Relaxed structures: Pm-3m TbHg(110) on C2/c YNbO4(010)

4 cells of TbHg(110) on 3 of YNbO4(010), with [001] along [102]; the film is strained by +4.2% and −0.3% in the plane and −1.6% along its normal. The learned potential PET-MAD placed the film on the substrate, for up to three pairs of terminations. DFT then relaxed up to 6 Å on each side of the interface, with the rest of the substrate held and the rest of the film rigid, and the same atoms of each slab alone.

The interface (20 Hg, 24 Nb, 96 O, 20 Tb and 24 Y atoms), relaxed in r2SCAN+rVV10:
184
Lattice="5.4743 5.2699 0 -9.7445 5.2699 0 0 0 48" pbc="T T F"
O -4.921 4.184 7.202
O 0.152 4.184 7.202
O -6.953 6.367 7.2
O -1.88 6.367 7.2
O 3.193 6.367 7.2
O -4.519 9.454 7.202
Y -3.603 2.636 8.191
Y 1.469 2.636 8.191
Y -3.202 7.906 8.191
Nb -5.94 5.272 8.256
Nb -0.867 5.273 8.256
Nb 4.206 5.273 8.256
O -0.041 1.264 9.083
O -7.162 4.005 9.077
O -2.089 4.005 9.077
O 2.984 4.005 9.077
O -4.713 6.534 9.083
O 0.36 6.534 9.083
O -4.572 3.956 9.889
O 0.501 3.956 9.889
O -7.303 6.584 9.889
O -2.23 6.584 9.889
O 2.843 6.584 9.889
O -4.171 9.226 9.889
Nb -8.476 5.271 10.664
Nb -3.404 5.271 10.664
Nb 1.669 5.271 10.664
Y -1.066 2.635 10.912
Y -5.737 7.906 10.912
Y -0.665 7.906 10.912
O 0.061 0.844 11.788
O -7.269 4.426 11.786
O -2.196 4.426 11.786
O 2.877 4.426 11.786
O -4.61 6.114 11.788
O 0.463 6.114 11.788
O -2.41 1.791 12.672
O -4.798 3.478 12.672
O 0.274 3.479 12.672
O -7.081 7.061 12.672
O -2.008 7.061 12.672
O -4.397 8.749 12.672
Y -5.94 5.27 13.57
Y -0.867 5.27 13.57
Y 4.206 5.27 13.57
Nb -3.604 2.635 13.811
Nb 1.469 2.635 13.811
Nb -3.203 7.905 13.811
O 0.308 1.34 14.631
O -2.443 3.93 14.631
O 2.63 3.93 14.631
O -4.363 6.609 14.631
O 0.71 6.609 14.631
O -2.042 9.2 14.631
O -2.228 1.339 15.326
O -4.98 3.93 15.326
O 0.093 3.93 15.326
O -6.9 6.609 15.326
O -1.827 6.609 15.326
O -4.578 9.2 15.326
Nb -1.068 2.635 16.146
Nb -5.739 7.905 16.146
Nb -0.666 7.905 16.146
Y -8.476 5.27 16.387
Y -3.403 5.27 16.387
Y 1.67 5.27 16.387
O 0.127 1.791 17.285
O -2.262 3.478 17.285
O 2.811 3.479 17.285
O -4.545 7.061 17.285
O 0.528 7.061 17.285
O -1.861 8.749 17.285
O -4.745 4.426 18.135
O 0.327 4.426 18.135
O -7.134 6.114 18.135
O -2.061 6.114 18.135
O 3.012 6.114 18.135
O -4.344 9.696 18.135
Y -3.604 2.635 19.034
Y 1.469 2.635 19.034
Y -3.203 7.905 19.034
Nb -5.94 5.27 19.275
Nb -0.867 5.27 19.275
Nb 4.206 5.27 19.275
O -0.108 1.296 20.095
O -7.101 3.974 20.095
O -2.028 3.975 20.095
O 3.045 3.975 20.095
O -4.779 6.565 20.095
O 0.294 6.565 20.095
O -4.564 3.974 20.79
O 0.509 3.975 20.79
O -7.316 6.565 20.79
O -2.243 6.565 20.79
O 2.83 6.565 20.79
O -4.163 9.244 20.79
Nb -8.476 5.27 21.609
Nb -3.403 5.27 21.609
Nb 1.67 5.27 21.609
Y -1.068 2.635 21.851
Y -5.739 7.905 21.851
Y -0.666 7.905 21.851
O 0.074 0.844 22.749
O -7.282 4.426 22.749
O -2.209 4.426 22.749
O 2.864 4.426 22.749
O -4.598 6.114 22.749
O 0.475 6.114 22.749
O -4.797 3.467 23.601
O -2.007 7.046 23.555
O -7.089 7.088 23.637
O -4.404 8.803 23.561
O -2.375 1.784 23.705
O 0.24 3.469 23.718
Y -5.971 5.28 24.447
Y -0.866 5.26 24.513
Y 4.214 5.271 24.549
Nb -3.205 7.924 24.661
Nb 1.447 2.591 24.823
Nb -3.588 2.683 24.772
O -4.481 6.708 25.44
O 0.379 1.216 25.521
O -2.501 4.041 25.486
O -1.986 9.153 25.533
O 2.613 3.942 25.633
O 0.7 6.622 25.606
O -4.964 3.97 26.216
O -1.949 6.622 26.161
O -6.93 6.578 26.332
O -4.495 9.211 26.251
O -2.285 1.494 26.627
O 0.077 3.883 26.608
Nb -0.665 7.865 26.884
Nb -5.732 7.933 27.012
Y -3.54 5.399 27.088
Y -8.394 5.161 27.31
Y 1.644 5.295 27.486
Nb -1.125 2.711 27.564
O -4.668 7.001 28.136
O 0.194 1.459 28.25
O 0.219 6.893 28.235
O -1.569 8.752 28.235
O 3.044 3.687 28.268
O -2.364 4.086 28.271
Tb -0.508 7.795 30.156
Tb 0.211 1.387 30.434
Tb 3.345 3.514 30.428
Tb -2.569 4.275 30.416
Hg 2.683 6.599 30.52
Hg 0.375 4.436 30.624
Hg -6.328 5.636 30.684
Hg -3.413 8.881 30.685
Hg -1.531 6.278 32.826
Hg -4.413 3.604 32.952
Tb -4.594 6.902 32.956
Hg 1.972 2.358 33.097
Hg 4.598 4.985 33.111
Tb -7.451 4.325 33.214
Tb 1.532 5.675 33.153
Tb -1.193 3.021 33.315
Tb 0.548 1.025 35.684
Hg -2.573 1.684 35.684
Tb 3.285 3.66 35.684
Hg 0.164 4.319 35.684
Tb -2.956 4.977 35.684
Hg -6.076 5.636 35.684
Tb -0.219 7.612 35.684
Hg -3.339 8.271 35.684
Hg 1.919 2.339 38.268
Tb -1.198 3.001 38.251
Hg -4.322 3.656 38.268
Tb -7.439 4.319 38.251
Hg 4.656 4.974 38.268
Tb 1.539 5.636 38.251
Hg -1.585 6.291 38.268
Tb -4.702 6.953 38.251
Tb 0.551 1.019 40.78
Hg -2.57 1.685 40.811
Tb 3.288 3.654 40.78
Hg 0.167 4.32 40.811
Tb -2.953 4.972 40.78
Hg -6.074 5.637 40.811
Tb -0.216 7.607 40.78
Hg -3.337 8.272 40.811

The strained slab of Pm-3m TbHg(110) alone (20 Hg and 20 Tb atoms), relaxed in r2SCAN+rVV10:
40
Lattice="5.4743 5.2699 0 -9.7445 5.2699 0 0 0 24" pbc="T T F"
Tb 0.438 1.084 6.92
Tb 3.175 3.72 6.92
Tb -3.064 5.034 6.919
Tb -0.327 7.67 6.919
Hg -2.681 1.743 6.974
Hg 0.055 4.378 6.974
Hg -6.185 5.694 6.972
Hg -3.448 8.331 6.972
Hg 1.808 2.398 9.402
Tb -1.312 3.061 9.449
Hg -4.433 3.719 9.402
Tb -7.553 4.378 9.447
Hg 4.545 5.035 9.403
Tb 1.424 5.695 9.449
Hg -1.697 6.356 9.401
Tb -4.817 7.013 9.446
Tb 0.438 1.085 12.012
Hg -2.683 1.744 12.012
Tb 3.175 3.72 12.012
Hg 0.054 4.379 12.012
Tb -3.066 5.038 12.012
Hg -6.187 5.696 12.012
Tb -0.329 7.673 12.012
Hg -3.45 8.331 12.012
Hg 1.809 2.399 14.596
Tb -1.308 3.061 14.579
Hg -4.432 3.717 14.596
Tb -7.549 4.379 14.579
Hg 4.546 5.034 14.596
Tb 1.429 5.696 14.579
Hg -1.695 6.352 14.596
Tb -4.812 7.014 14.579
Tb 0.441 1.08 17.108
Hg -2.68 1.745 17.14
Tb 3.178 3.715 17.108
Hg 0.057 4.38 17.14
Tb -3.063 5.032 17.108
Hg -6.184 5.697 17.14
Tb -0.326 7.667 17.108
Hg -3.447 8.332 17.14
